Relaxed structures from a DFT study of a vacancy of Si next to interstitial H in Si (Fd-3m)

They can include metastable forms and reference structures, such as a clean host or a free molecule. Learned potentials proposed many of the starting structures, and made any amorphous part.

A periodic cell (HSi255, charge +1), relaxed in DD-r2SCAN (8.5% exact exchange):
256
Lattice="-10.8755 10.8755 10.8755 10.8755 -10.8755 10.8755 10.8755 10.8755 -10.8755" pbc="T T T"
Si 9.521 9.51 -9.498
Si 8.153 10.871 -8.152
Si 14.935 6.802 -6.791
Si 6.792 9.513 -6.794
Si 9.521 12.217 -6.791
Si 12.131 9.413 -6.693
Si 8.141 8.148 -5.429
Si 13.573 8.11 -5.391
Si 5.436 10.879 -5.437
Si 10.828 10.855 -5.391
Si 14.955 4.079 -4.076
Si 6.786 6.792 -4.073
Si 6.797 12.237 -4.077
Si 4.079 14.968 -4.064
Si 12.217 6.763 -4.043
Si 9.481 9.499 -4.044
Si 16.318 2.718 -2.715
Si 2.725 5.442 -2.723
Si 8.158 5.44 -2.721
Si 13.595 5.419 -2.7
Si 10.867 8.148 -2.703
Si 5.433 8.163 -2.719
Si 2.718 10.878 -2.718
Si 8.137 10.877 -2.7
Si 5.436 13.6 -2.715
Si 2.713 16.334 -2.698
Si 14.955 1.359 -1.359
Si 6.802 4.084 -1.365
Si 4.075 6.808 -1.363
Si 12.231 9.513 -1.355
Si 4.077 12.237 -1.359
Si 1.356 14.956 -1.356
Si 12.235 4.066 -1.347
Si 9.511 6.792 -1.348
Si 6.784 9.517 -1.347
Si 5.458 0.046 -0.021
Si 10.879 -0.002 0.001
Si 16.314 -0.002 0
Si 2.764 2.74 -0.02
Si 8.179 2.733 -0.014
Si 13.597 2.711 0.008
Si 0.007 5.432 0.007
Si 10.881 5.438 0.004
Si 5.452 5.461 -0.014
Si 2.716 8.161 0.001
Si 8.157 8.163 0.004
Si 5.43 10.879 0.008
Si 2.717 13.595 0
Si 0.001 16.318 0.001
Si 0.059 -0.021 0.052
Si 4.095 -1.249 1.343
Si 1.471 1.376 1.344
Si 6.832 1.377 1.343
Si 4.095 4.114 1.343
Si 9.52 -1.36 1.361
Si 12.237 1.354 1.365
Si 17.672 1.355 1.364
Si -1.326 4.046 1.362
Si 9.526 4.082 1.362
Si 14.955 4.078 1.36
Si 1.359 6.802 1.361
Si 6.801 6.808 1.362
Si 12.238 6.798 1.361
Si 4.073 9.518 1.365
Si 9.517 9.52 1.361
Si 1.355 12.235 1.355
Si 6.796 12.237 1.36
Si 4.073 14.953 1.364
Si 1.353 17.678 1.378
Si 5.385 -2.66 2.741
Si 10.877 -2.721 2.72
Si 8.162 0.003 2.716
Si 13.596 -0.003 2.722
Si 0.058 2.667 2.741
Si 5.458 2.74 2.673
Si 10.879 2.718 2.721
Si 16.314 2.72 2.721
Si -2.699 5.417 2.725
Si 2.721 5.444 2.716
Si 8.16 5.442 2.713
Si 13.596 5.437 2.72
Si -0.003 8.159 2.72
Si 5.436 8.161 2.721
Si 10.875 8.156 2.717
Si 2.715 10.878 2.722
Si 8.156 10.878 2.72
Si -0.002 13.593 2.716
Si 5.438 13.595 2.721
Si 2.714 16.311 2.724
Si -0.047 18.986 2.74
H 2.108 -0.611 3.331
Si 4.093 1.376 3.966
Si 9.516 -4.078 4.08
Si 6.807 -1.358 4.078
Si 12.235 -1.361 4.08
Si 9.52 1.358 4.079
Si 14.954 1.364 4.083
Si -4.077 4.076 4.082
Si 1.36 4.088 4.078
Si 6.804 4.086 4.08
Si 12.237 4.079 4.08
Si -1.36 6.797 4.08
Si 4.076 6.802 4.079
Si 9.517 6.799 4.08
Si -4.078 9.514 4.076
Si 1.357 9.517 4.08
Si 6.798 9.519 4.08
Si 12.233 9.514 4.078
Si -1.359 12.233 4.074
Si 4.082 12.235 4.083
Si 1.356 14.95 4.082
Si -1.394 17.638 4.095
Si 5.436 -5.433 5.437
Si 10.876 -5.441 5.44
Si 8.16 -2.723 5.442
Si 13.596 -2.719 5.438
Si 5.385 -0.021 5.379
Si 10.877 -0.001 5.44
Si -2.715 2.718 5.437
Si 2.697 2.667 5.379
Si 8.15 2.712 5.43
Si 13.594 2.727 5.447
Si -5.438 5.44 5.441
Si -0.004 5.441 5.442
Si 5.43 5.432 5.43
Si 10.873 5.435 5.437
Si -2.722 8.157 5.44
Si 2.717 8.159 5.44
Si 8.153 8.154 5.437
Si 13.593 8.155 5.435
Si -0.001 10.877 5.438
Si 5.446 10.876 5.447
Si 10.873 10.875 5.436
Si -2.719 13.59 5.432
Si 2.722 13.593 5.439
Si -0.009 16.298 5.446
Si 9.518 -6.8 6.802
Si 6.797 -4.079 6.798
Si 12.232 -4.077 6.796
Si 4.06 -1.365 6.792
Si 9.516 -1.36 6.797
Si 14.952 -1.355 6.796
Si 1.353 1.342 6.793
Si 6.764 1.357 6.764
Si 12.235 1.362 6.799
Si 4.076 4.046 6.764
Si -1.361 4.078 6.798
Si 9.511 4.076 6.795
Si -4.082 6.799 6.802
Si 1.358 6.798 6.797
Si 6.794 6.793 6.795
Si 12.233 6.797 6.797
Si -1.359 9.514 6.796
Si 4.08 9.516 6.799
Si 9.516 9.515 6.797
Si -4.075 12.232 6.787
Si 1.363 12.233 6.796
Si 6.811 12.236 6.812
Si -1.365 14.943 6.802
Si 8.136 -0.006 8.136
Si 5.426 2.708 8.146
Si 2.713 5.417 8.136
Si -5.424 13.609 8.134
Si 10.883 -8.164 8.163
Si 8.159 -5.441 8.16
Si 5.436 -2.717 8.152
Si 10.876 -2.721 8.16
Si 2.714 -0.005 8.16
Si 0.001 2.718 8.152
Si 10.872 2.719 8.155
Si -2.723 5.44 8.16
Si 8.153 5.434 8.154
Si -5.445 8.164 8.163
Si -0.003 8.157 8.16
Si 5.438 8.153 8.155
Si 10.871 8.153 8.153
Si -2.715 10.882 8.153
Si 2.721 10.875 8.157
Si 8.177 10.87 8.177
Si 0.006 13.59 8.156
Si 9.549 -9.518 9.549
Si 6.805 -6.802 9.521
Si 12.233 -6.79 9.509
Si 4.08 -4.08 9.516
Si 9.518 -4.083 9.519
Si 6.794 -1.363 9.514
Si 12.233 -1.357 9.515
Si -1.362 1.362 9.516
Si 4.073 1.355 9.517
Si 9.501 1.36 9.502
Si -4.084 4.087 9.521
Si 1.356 4.076 9.514
Si 6.792 4.074 9.508
Si -6.8 6.83 9.549
Si -1.364 6.799 9.519
Si 4.079 6.783 9.502
Si 9.515 6.796 9.516
Si -4.071 9.515 9.509
Si 1.361 9.514 9.515
Si 6.799 9.513 9.519
Si -1.35 12.232 9.512
Si -6.781 12.252 9.481
Si 8.167 -8.167 10.887
Si 5.443 -5.441 10.877
Si 2.722 -2.72 10.877
Si 8.158 -2.722 10.875
Si -0.002 0.003 10.877
Si 5.438 -0.002 10.875
Si 10.866 0 10.867
Si -2.723 2.725 10.877
Si 2.717 2.72 10.875
Si 8.153 2.718 10.87
Si -5.449 5.448 10.886
Si -0.004 5.44 10.875
Si 5.436 5.434 10.87
Si 2.719 8.148 10.867
Si -8.179 8.215 10.927
Si -2.725 8.164 10.883
Si 8.161 8.158 10.877
Si 6.811 -4.092 12.234
Si 4.082 -1.364 12.235
Si 9.514 -1.359 12.233
Si 1.355 1.364 12.235
Si 6.796 1.359 12.233
Si -1.374 4.093 12.234
Si 4.077 4.078 12.233
Si 9.514 4.079 12.233
Si -4.111 6.83 12.237
Si 1.359 6.796 12.233
Si 6.797 6.796 12.233
Si 4.078 9.512 12.231
Si 5.446 -2.728 13.594
Si 2.715 -0.003 13.593
Si 8.156 -0.001 13.592
Si -0.009 2.727 13.594
Si 5.429 2.711 13.591
Si 2.718 5.437 13.592
Si 8.137 5.419 13.593
Si -2.74 5.458 13.6
Si 5.436 8.156 13.591
Si 4.076 6.798 14.95
Si 4.08 -4.08 14.954
Si -1.361 1.362 14.954
Si 4.073 1.354 14.952
Si -4.082 4.081 14.957
Si 1.357 4.079 14.951
Si 6.784 4.066 14.954
Si 5.436 -0.002 16.309
Si -2.717 2.719 16.317
Si 2.716 2.718 16.309
Si 5.433 5.438 16.307
Si 4.076 -1.36 17.668
Si 1.359 1.358 17.668
Si 4.075 4.082 17.662
Si 2.721 0.003 19.026
Si 1.36 -1.359 20.381

A periodic cell (HSi255, net moment 1 μB), relaxed in DD-r2SCAN (8.5% exact exchange):
256
Lattice="-10.8755 10.8755 10.8755 10.8755 -10.8755 10.8755 10.8755 10.8755 -10.8755" pbc="T T T"
Si 9.537 9.517 -9.518
Si 8.174 10.869 -8.156
Si 10.864 8.146 -8.143
Si 9.508 6.79 -6.784
Si 6.804 9.519 -6.795
Si 12.153 9.435 -6.661
Si 10.874 5.433 -5.427
Si 13.576 8.116 -5.365
Si 8.151 8.156 -5.427
Si 5.443 10.878 -5.435
Si 10.834 10.858 -5.365
Si 14.957 4.091 -4.081
Si 6.791 6.796 -4.076
Si 4.079 9.519 -4.078
Si 6.81 12.238 -4.081
Si 4.08 14.963 -4.073
Si 12.22 6.765 -4.027
Si 9.483 9.502 -4.027
Si 10.876 2.715 -2.716
Si 16.321 2.725 -2.72
Si 2.721 5.429 -2.72
Si 8.159 5.44 -2.719
Si 13.598 5.418 -2.689
Si 10.867 8.149 -2.688
Si 5.433 8.158 -2.716
Si 2.718 10.877 -2.719
Si 8.136 10.879 -2.689
Si 5.443 13.603 -2.72
Si 2.716 16.33 -2.713
Si 14.958 1.362 -1.362
Si 1.37 4.056 -1.358
Si 6.799 4.081 -1.369
Si 4.075 6.795 -1.361
Si 4.08 12.24 -1.362
Si 1.36 14.961 -1.36
Si 12.234 4.062 -1.342
Si 9.509 6.79 -1.341
Si 6.78 9.516 -1.342
Si 12.233 9.515 -1.342
Si 5.404 0.044 -0.025
Si 16.32 0.004 -0.002
Si 2.762 2.686 -0.025
Si 8.156 2.722 -0.006
Si 13.597 2.706 0.01
Si 0.017 5.408 0.007
Si 5.44 5.438 -0.006
Si 10.875 5.431 0.01
Si 2.713 8.152 -0.001
Si 8.149 8.157 0.01
Si 0.006 10.875 0.003
Si 5.425 10.879 0.01
Si 2.722 13.602 -0.002
Si 0.004 16.325 -0.002
Si 3.811 -1.044 1.315
Si 1.675 1.092 1.315
Si 6.79 1.368 1.347
Si 4.086 4.072 1.346
Si 9.503 -1.354 1.362
Si 14.956 -1.352 1.359
Si 12.232 1.348 1.363
Si 17.687 1.353 1.362
Si -1.249 3.966 1.376
Si 9.513 4.074 1.363
Si 14.961 4.07 1.362
Si 1.364 6.784 1.362
Si 6.792 6.795 1.363
Si 12.237 6.793 1.364
Si -1.351 9.51 1.361
Si 4.067 9.514 1.363
Si 9.511 9.519 1.364
Si 1.367 12.238 1.359
Si 6.788 12.243 1.362
Si -1.353 14.962 1.36
Si 4.072 14.968 1.362
Si 1.359 17.694 1.357
Si 10.865 -2.712 2.721
Si 16.318 -2.71 2.716
Si 5.245 -2.523 2.695
Si 8.14 0.008 2.716
Si 13.595 -0.001 2.727
Si 0.196 2.527 2.695
Si 5.447 2.729 2.713
Si 10.871 2.71 2.719
Si 16.324 2.713 2.721
Si -2.651 5.37 2.716
Si 2.726 5.421 2.716
Si 8.159 5.44 2.721
Si 13.598 5.43 2.718
Si 0.006 8.147 2.721
Si 5.428 8.153 2.719
Si 10.876 8.158 2.717
Si -2.711 10.872 2.717
Si 2.717 10.877 2.727
Si 8.148 10.88 2.718
Si 0.008 13.6 2.716
Si 5.431 13.606 2.721
Si -2.72 16.313 2.721
Si 2.711 16.331 2.719
H 2.178 -0.542 3.456
Si 9.497 -4.065 4.078
Si 14.954 -4.067 4.07
Si 4.05 -4.033 4.071
Si 12.23 -1.36 4.083
Si 6.756 -1.337 4.067
Si -1.314 1.332 4.071
Si 4.129 1.412 4.114
Si 9.507 1.356 4.08
Si 14.958 1.362 4.083
Si 1.381 4.038 4.068
Si -4.059 4.066 4.079
Si 6.802 4.084 4.083
Si 12.235 4.069 4.073
Si -1.347 6.779 4.078
Si 4.074 6.789 4.08
Si 9.517 6.799 4.076
Si -4.069 9.508 4.072
Si 1.358 9.512 4.083
Si 6.787 9.516 4.073
Si -1.349 12.235 4.07
Si 4.08 12.239 4.083
Si 1.362 14.961 4.081
Si 5.426 -5.408 5.424
Si 10.865 -5.432 5.434
Si 8.129 -2.707 5.425
Si 13.593 -2.719 5.441
Si 10.869 -0.001 5.441
Si -2.689 2.707 5.424
Si 8.15 2.713 5.442
Si 13.595 2.722 5.443
Si -5.427 5.432 5.434
Si 0.012 5.411 5.425
Si 5.432 5.432 5.442
Si 10.872 5.427 5.427
Si -2.713 8.147 5.434
Si 2.717 8.151 5.441
Si 8.145 8.154 5.427
Si -0.001 10.875 5.441
Si 5.44 10.877 5.443
Si -2.709 13.594 5.424
Si 2.721 13.6 5.441
Si 5.427 0.007 5.454
Si 2.725 2.709 5.455
Si 9.516 -6.797 6.797
Si 6.793 -4.073 6.799
Si 12.232 -4.083 6.798
Si 4.071 -1.36 6.816
Si 9.503 -1.361 6.795
Si 1.358 1.353 6.816
Si 6.795 1.36 6.816
Si 12.233 1.36 6.798
Si -1.355 4.075 6.799
Si 4.078 4.077 6.816
Si 9.513 4.075 6.796
Si -4.079 6.798 6.797
Si 1.357 6.785 6.795
Si 6.793 6.795 6.796
Si 12.234 6.786 6.776
Si -1.364 9.514 6.798
Si 4.078 9.515 6.798
Si 9.504 9.516 6.776
Si -4.066 12.234 6.772
Si 1.361 12.236 6.797
Si 6.806 12.237 6.802
Si -1.361 14.949 6.8
Si 10.857 8.139 8.112
Si -5.415 13.618 8.104
Si 8.158 -5.439 8.156
Si 5.44 -2.718 8.167
Si 10.869 -2.726 8.156
Si 2.717 -0.001 8.177
Si 8.16 -0.002 8.169
Si 0 2.722 8.167
Si 5.437 2.719 8.172
Si 10.876 2.721 8.159
Si -2.721 5.44 8.156
Si 2.716 5.442 8.169
Si 8.153 5.435 8.155
Si -5.444 8.163 8.152
Si -0.008 8.151 8.156
Si 5.44 8.158 8.159
Si -2.729 10.879 8.156
Si 2.719 10.875 8.157
Si 8.173 10.874 8.162
Si -6.766 12.267 9.441
Si 9.549 -9.528 9.528
Si 6.817 -6.807 9.524
Si 4.087 -4.085 9.528
Si 9.525 -4.097 9.524
Si 6.804 -1.367 9.528
Si 12.232 -1.362 9.513
Si -1.366 1.369 9.528
Si 4.078 1.359 9.531
Si 9.522 1.361 9.523
Si -4.088 4.098 9.524
Si 1.351 4.086 9.528
Si 6.799 4.08 9.523
Si -6.81 6.831 9.528
Si -1.379 6.807 9.524
Si 4.079 6.803 9.523
Si 9.515 6.797 9.506
Si -4.101 9.528 9.518
Si 1.356 9.513 9.513
Si 6.804 9.517 9.516
Si 12.211 9.493 9.452
Si -1.362 12.233 9.514
Si 8.187 -8.174 10.883
Si 5.453 -5.45 10.881
Si 2.724 -2.724 10.884
Si 8.169 -2.733 10.881
Si -0.006 0.006 10.884
Si 5.443 -0.003 10.883
Si -2.731 2.735 10.881
Si 2.715 2.725 10.883
Si 8.162 2.723 10.88
Si 5.441 5.444 10.88
Si -5.456 5.469 10.882
Si -0.015 5.451 10.881
Si -8.187 8.217 10.873
Si -2.75 8.174 10.883
Si 2.717 8.163 10.879
Si 8.168 8.161 10.874
Si -10.815 10.846 10.873
Si -0.005 10.87 10.874
Si 6.841 -4.122 12.241
Si 4.091 -1.371 12.24
Si 1.347 1.373 12.24
Si 6.803 1.36 12.237
Si -1.404 4.123 12.241
Si 4.078 4.085 12.237
Si 1.352 6.806 12.237
Si 6.805 6.804 12.236
Si -4.191 6.908 12.251
Si 5.464 -2.745 13.59
Si 2.719 0.001 13.59
Si -0.027 2.746 13.59
Si 5.438 2.72 13.592
Si 2.715 5.446 13.592
Si -2.788 5.507 13.591
Si 4.087 -4.087 14.949
Si 1.36 -1.358 14.948
Si -1.369 1.369 14.949
Si 4.078 1.36 14.947
Si 1.35 4.088 14.948
Si -4.092 4.098 14.954
Si 6.797 4.078 14.951
Si 2.722 -2.724 16.3
Si -0.005 0.004 16.3
Si 5.442 -0.004 16.299
Si -2.725 2.73 16.31
Si 2.714 2.723 16.299
Si 5.437 5.449 16.3
Si 4.077 4.091 17.648
Si 4.078 -1.36 17.656
Si 1.358 1.36 17.656
Si 2.72 0.002 19.01
Si 0.006 2.713 19.028

A periodic cell (HSi255, charge -1, net moment 2 μB), relaxed in DD-r2SCAN (8.5% exact exchange):
256
Lattice="-10.8755 10.8755 10.8755 10.8755 -10.8755 10.8755 10.8755 10.8755 -10.8755" pbc="T T T"
Si 9.517 9.519 -9.516
Si 10.876 8.158 -8.156
Si 8.156 10.878 -8.156
Si 9.517 6.798 -6.797
Si 6.798 9.516 -6.796
Si 10.874 5.439 -5.435
Si 8.157 8.156 -5.435
Si 5.442 10.877 -5.434
Si 14.952 4.088 -4.071
Si 6.793 6.791 -4.082
Si 12.234 6.799 -4.074
Si 4.08 9.515 -4.079
Si 9.518 9.515 -4.074
Si 6.806 12.234 -4.071
Si 4.082 14.958 -4.081
Si 10.873 2.722 -2.72
Si 16.315 2.724 -2.719
Si 8.157 5.439 -2.719
Si 13.597 5.454 -2.705
Si 5.44 8.155 -2.72
Si 10.883 8.164 -2.711
Si 2.72 10.875 -2.719
Si 8.172 10.879 -2.705
Si 5.442 13.597 -2.719
Si 2.72 16.299 -2.704
Si 14.953 1.363 -1.36
Si 6.793 4.074 -1.369
Si 12.233 4.084 -1.36
Si 4.077 6.79 -1.369
Si 9.519 6.8 -1.36
Si 1.359 9.515 -1.36
Si 6.802 9.515 -1.36
Si 4.081 12.235 -1.36
Si 1.36 14.944 -1.35
Si 0 0.003 -0.002
Si 16.306 0.002 0.006
Si 2.719 2.719 -0.005
Si 8.156 2.721 -0.005
Si 13.594 2.724 0
Si 5.439 5.438 -0.005
Si 10.884 5.45 0.003
Si 2.72 8.153 -0.005
Si 8.168 8.166 0.003
Si -0.002 10.873 0.001
Si 5.442 10.876 0
Si 2.721 13.588 0.007
Si 0.001 16.312 0.004
Si 4.081 -1.36 1.358
Si 14.95 -1.36 1.363
Si 1.358 1.363 1.358
Si 6.797 1.36 1.356
Si 12.234 1.361 1.356
Si 17.673 1.363 1.359
Si 4.078 4.079 1.356
Si 9.518 4.083 1.355
Si 14.952 4.086 1.361
Si 1.357 6.798 1.358
Si 6.801 6.8 1.355
Si 12.244 6.817 1.361
Si 4.079 9.516 1.356
Si 9.535 9.525 1.361
Si 1.358 12.231 1.363
Si 6.804 12.234 1.361
Si -1.359 14.955 1.361
Si 4.081 14.955 1.359
Si 1.362 17.674 1.36
Si 16.311 -2.72 2.722
Si 2.717 -0.001 2.718
Si 8.156 -0.001 2.717
Si 13.592 0.001 2.72
Si -0.004 2.724 2.718
Si 5.431 2.713 2.717
Si 10.876 2.721 2.716
Si 16.313 2.724 2.719
Si 2.717 5.438 2.717
Si 8.142 5.423 2.718
Si 13.592 5.447 2.721
Si 10.841 8.123 2.728
Si -0.003 8.157 2.718
Si 5.439 8.157 2.716
Si 2.72 10.874 2.72
Si 8.165 10.874 2.721
Si -0.002 13.593 2.722
Si 5.442 13.595 2.719
Si -2.719 16.313 2.721
Si 2.72 16.313 2.72
Si 4.08 -4.077 4.08
Si 1.359 -1.359 4.08
Si 6.798 -1.36 4.079
Si 12.235 -1.361 4.078
Si -1.359 1.361 4.08
Si 4.074 1.356 4.079
Si 9.517 1.359 4.075
Si 14.957 1.361 4.079
Si -4.078 4.084 4.08
Si 1.358 4.079 4.079
Si 6.787 4.069 4.078
Si 12.236 4.08 4.077
Si -1.364 6.799 4.079
Si 4.078 6.799 4.075
Si 9.491 6.773 4.085
Si 1.357 9.516 4.078
Si 6.798 9.517 4.077
Si -1.366 12.233 4.077
Si 4.079 12.238 4.079
Si 1.359 14.955 4.079
Si 12.143 9.425 4.17
Si 5.44 -5.436 5.44
Si 2.72 -2.718 5.441
Si 8.157 -2.721 5.438
Si 13.595 -2.722 5.437
Si 0 0.001 5.441
Si 5.436 -0.003 5.439
Si 10.877 0 5.436
Si -2.718 2.722 5.44
Si 2.716 2.718 5.439
Si 8.155 2.715 5.436
Si 13.596 2.721 5.437
Si -0.003 5.439 5.439
Si 5.433 5.436 5.436
Si 10.87 5.429 5.443
Si -2.727 8.164 5.43
Si 2.718 8.158 5.436
Si 8.147 8.152 5.443
Si -0.003 10.877 5.437
Si 5.439 10.878 5.437
Si -2.73 13.591 5.434
Si 2.72 13.599 5.442
Si 13.584 8.123 5.472
Si 10.841 10.866 5.472
Si 9.519 -6.796 6.794
Si 6.793 -4.074 6.803
Si 12.234 -4.083 6.795
Si 4.076 -1.357 6.803
Si 9.517 -1.359 6.796
Si 1.361 1.358 6.803
Si 6.798 1.358 6.796
Si 12.237 1.359 6.796
Si -1.356 4.075 6.803
Si 4.076 4.079 6.796
Si 9.513 4.072 6.8
Si -4.078 6.8 6.794
Si 1.359 6.798 6.796
Si 6.79 6.795 6.8
Si 12.228 6.773 6.822
Si -1.364 9.515 6.795
Si 4.078 9.519 6.796
Si 9.491 9.51 6.822
Si -4.109 12.221 6.767
Si 1.357 12.237 6.797
Si 6.801 12.239 6.795
Si -1.366 14.95 6.793
Si 13.597 -5.452 8.141
Si -5.441 8.166 8.145
Si -2.733 10.879 8.141
Si -5.443 13.59 8.141
Si 8.157 -5.437 8.156
Si 5.434 -2.715 8.168
Si 10.874 -2.721 8.156
Si 2.722 0.003 8.168
Si 8.156 -0.002 8.157
Si 0.004 2.715 8.168
Si 5.439 2.721 8.152
Si 10.877 2.715 8.158
Si -2.719 5.439 8.156
Si 2.716 5.438 8.157
Si 8.155 5.437 8.157
Si -0.003 8.156 8.156
Si 5.433 8.158 8.158
Si 10.87 8.152 8.165
Si 2.717 10.878 8.157
Si 8.142 10.877 8.171
Si 9.518 -9.511 9.512
Si 6.793 -6.788 9.52
Si 12.233 -6.797 9.511
Si 9.509 -4.074 9.52
Si 4.064 -4.048 9.546
Si 1.363 -1.355 9.533
Si 6.791 -1.348 9.522
Si -1.329 1.346 9.546
Si 4.088 1.369 9.517
Si 9.517 1.358 9.515
Si -4.069 4.074 9.52
Si 1.37 4.072 9.522
Si 6.798 4.079 9.515
Si -6.793 6.8 9.512
Si -1.356 6.791 9.52
Si 4.076 6.798 9.515
Si 9.513 6.795 9.523
Si -9.515 9.517 9.514
Si -4.078 9.515 9.511
Si 1.358 9.516 9.515
Si 6.787 9.517 9.526
Si -6.799 12.234 9.509
Si -1.367 12.234 9.507
Si 8.156 -8.151 10.873
Si 5.433 -5.422 10.88
Si 10.873 -5.436 10.873
Si 8.145 -2.715 10.879
Si 2.743 -2.65 10.931
Si 0.068 0.025 10.931
Si 5.426 0.001 10.887
Si -2.704 2.715 10.88
Si 2.72 2.708 10.887
Si 8.161 2.721 10.874
Si -5.433 5.438 10.873
Si 0.004 5.427 10.879
Si 5.439 5.442 10.874
Si -8.155 8.157 10.874
Si -2.718 8.155 10.873
Si 2.716 8.155 10.877
Si 8.155 8.158 10.88
Si -5.438 10.876 10.871
Si -0.004 10.877 10.871
Si 9.508 -6.788 12.236
Si 6.767 -4.048 12.249
Si 9.51 -1.357 12.237
Si 6.796 1.369 12.225
Si -1.329 4.048 12.249
Si 4.088 4.078 12.225
Si -4.069 6.79 12.236
Si 1.361 6.791 12.237
Si 6.798 6.798 12.236
Si -1.359 9.515 12.233
Si 4.003 -1.191 12.31
Si 1.528 1.284 12.31
Si 8.142 -5.422 13.591
Si 5.382 -2.65 13.57
Si 8.145 0.003 13.591
Si 0.068 2.663 13.57
Si 5.426 2.708 13.593
Si -2.703 5.424 13.591
Si 2.722 5.427 13.591
Si -5.433 8.153 13.593
Si 0 8.154 13.593
H 2.121 -0.597 14.192
Si 4.003 1.284 14.785
Si 4.076 -4.058 14.945
Si 6.78 -1.355 14.95
Si -1.34 1.358 14.945
Si 1.363 4.061 14.95
Si 6.791 4.073 14.943
Si -4.074 4.079 14.955
Si -1.358 6.793 14.955
Si 4.076 6.791 14.952
Si 5.382 0.025 16.244
Si 2.743 2.663 16.244
Si 5.434 -5.426 16.304
Si -2.708 2.716 16.304
Si 0.007 5.43 16.306
Si 5.434 5.427 16.309
Si 4.064 4.048 17.642
Si 4.076 -1.35 17.653
Si 1.368 1.358 17.653
Si 2.717 -0.002 19.023
Si 0.008 2.716 19.02
